Relaxed crystal structures

SrZnNi(PO4)2 (P-1), relaxed in r2SCAN+U:
{"group": "P-1", "cell": {"a": 5.419, "b": 6.842, "c": 9.264, "alpha": 110.65, "beta": 101.73, "gamma": 97.95}, "sites": [["Sr", "2i", 0.2551, 0.2016, 0.4491], ["Zn", "2i", 0.4866, 0.3859, 0.144], ["Ni", "2i", 0.1381, 0.8534, 0.0607], ["P", "2i", 0.1003, 0.5758, 0.2636], ["P", "2i", 0.343, 0.0223, 0.8017], ["O", "2i", 0.122, 0.4096, 0.1017], ["O", "2i", 0.1211, 0.9523, 0.8686], ["O", "2i", 0.1591, 0.8005, 0.263], ["O", "2i", 0.1721, 0.4734, 0.7126], ["O", "2i", 0.2394, 0.9993, 0.6312], ["O", "2i", 0.3043, 0.5525, 0.3937], ["O", "2i", 0.451, 0.1171, 0.1936], ["O", "2i", 0.5015, 0.2526, 0.92]]}

ZnNiSi2O6 (C2/c), relaxed in r2SCAN+U:
{"group": "C2/c", "cell": {"a": 9.667, "b": 9.022, "c": 5.269, "beta": 110.45}, "sites": [["Zn", "4e", 0, 0.239, 0.25], ["Ni", "4e", 0, 0.9031, 0.25], ["Si", "8f", 0.1967, 0.4141, 0.7352], ["O", "8f", 0.1204, 0.2562, 0.6277], ["O", "8f", 0.1231, 0.0835, 0.1491], ["O", "8f", 0.1421, 0.4715, 0.9782]]}

Zn2NiTa2O8 (C2/c), relaxed in r2SCAN+U:
{"group": "C2/c", "cell": {"a": 18.934, "b": 5.855, "c": 5.199, "beta": 90.23}, "sites": [["Zn", "8f", 0.2194, 0.155, 0.2641], ["Ni", "4e", 0, 0.1402, 0.25], ["Ta", "8f", 0.1134, 0.339, 0.7611], ["O", "8f", 0.058, 0.121, 0.914], ["O", "8f", 0.068, 0.3843, 0.4229], ["O", "8f", 0.1785, 0.3992, 0.06], ["O", "8f", 0.1926, 0.1456, 0.634]]}

Zn4Ni5Te3O18 (C2/c), relaxed in r2SCAN+U:
{"group": "C2/c", "cell": {"a": 14.633, "b": 8.781, "c": 10.264, "beta": 94.91}, "sites": [["Zn", "8f", 0.0191, 0.3444, 0.0446], ["Zn", "8f", 0.2002, 0.1441, 0.9246], ["Ni", "4e", 0, 0.821, 0.25], ["Ni", "8f", 0.1494, 0.1552, 0.2676], ["Ni", "8f", 0.1657, 0.3093, 0.5488], ["Te", "4a", 0, 0, 0], ["Te", "8f", 0.1619, 0.4974, 0.798], ["O", "8f", 0.0717, 0.0054, 0.6642], ["O", "8f", 0.0702, 0.1684, 0.9345], ["O", "8f", 0.0776, 0.1611, 0.437], ["O", "8f", 0.0876, 0.4917, 0.4464], ["O", "8f", 0.0938, 0.3474, 0.2045], ["O", "8f", 0.0951, 0.3388, 0.7058], ["O", "8f", 0.2282, 0.3307, 0.3795], ["O", "8f", 0.2472, 0.35, 0.8868], ["O", "8f", 0.246, 0.479, 0.6585]]}

Zn2NiTeO6 (C2/c), relaxed in r2SCAN+U:
{"group": "C2/c", "cell": {"a": 10.149, "b": 8.578, "c": 5.352, "beta": 111.36}, "sites": [["Zn", "8f", 0.2048, 0.091, 0.3667], ["Ni", "4e", 0, 0.4126, 0.25], ["Te", "4e", 0, 0.7572, 0.25], ["O", "8f", 0.1066, 0.4073, 0.9898], ["O", "8f", 0.1155, 0.087, 0.9783], ["O", "8f", 0.1243, 0.2591, 0.5375]]}

ZnNiSi2O6 (C2/c), relaxed in r2SCANh:
{"group": "C2/c", "cell": {"a": 9.639, "b": 8.989, "c": 5.256, "beta": 110.41}, "sites": [["Zn", "4e", 0, 0.239, 0.25], ["Ni", "4e", 0, 0.9033, 0.25], ["Si", "8f", 0.1969, 0.4139, 0.7361], ["O", "8f", 0.1206, 0.2559, 0.6286], ["O", "8f", 0.1228, 0.0835, 0.1485], ["O", "8f", 0.1424, 0.4717, 0.979]]}
